Relaxed crystal structures

Pu6Tl2C (Fm-3m), relaxed in r2SCAN:
{"group": "Fm-3m", "cell": {"a": 9.69}, "sites": [["Pu", "24e", 0.2499, 0, 0], ["Tl", "8c", 0.25, 0.25, 0.25], ["C", "4a", 0, 0, 0]]}

Pa2Co6C (Fm-3m), relaxed in r2SCAN:
{"group": "Fm-3m", "cell": {"a": 7.66}, "sites": [["Pa", "8c", 0.25, 0.25, 0.25], ["Co", "24e", 0.2511, 0, 0], ["C", "4a", 0, 0, 0]]}

Ta2Co6C (Fm-3m), relaxed in r2SCAN:
{"group": "Fm-3m", "cell": {"a": 7.348}, "sites": [["Ta", "8c", 0.25, 0.25, 0.25], ["Co", "24e", 0.2543, 0, 0], ["C", "4a", 0, 0, 0]]}

Pa2Co6C (Fm-3m), relaxed in revTPSS:
{"group": "Fm-3m", "cell": {"a": 7.621}, "sites": [["Pa", "8c", 0.25, 0.25, 0.25], ["Co", "24e", 0.2525, 0, 0], ["C", "4a", 0, 0, 0]]}

Pa2Co6B (Fm-3m), relaxed in r2SCAN:
{"group": "Fm-3m", "cell": {"a": 7.672}, "sites": [["Pa", "8c", 0.25, 0.25, 0.25], ["Co", "24e", 0.2581, 0, 0], ["B", "4a", 0, 0, 0]]}

Zr2Co6B (Fm-3m), relaxed in r2SCAN:
{"group": "Fm-3m", "cell": {"a": 7.522}, "sites": [["Zr", "8c", 0.25, 0.25, 0.25], ["Co", "24e", 0.2607, 0, 0], ["B", "4a", 0, 0, 0]]}

Th2Co6B (Fm-3m), relaxed in r2SCAN:
{"group": "Fm-3m", "cell": {"a": 7.869}, "sites": [["Th", "8c", 0.25, 0.25, 0.25], ["Co", "24e", 0.2571, 0, 0], ["B", "4a", 0, 0, 0]]}

Y6Tl2C (Fm-3m), relaxed in r2SCAN:
{"group": "Fm-3m", "cell": {"a": 9.796}, "sites": [["Y", "24e", 0.2448, 0, 0], ["Tl", "8c", 0.25, 0.25, 0.25], ["C", "4a", 0, 0, 0]]}

Y6In2C (Fm-3m), relaxed in r2SCAN:
{"group": "Fm-3m", "cell": {"a": 9.813}, "sites": [["Y", "24e", 0.2448, 0, 0], ["In", "8c", 0.25, 0.25, 0.25], ["C", "4a", 0, 0, 0]]}
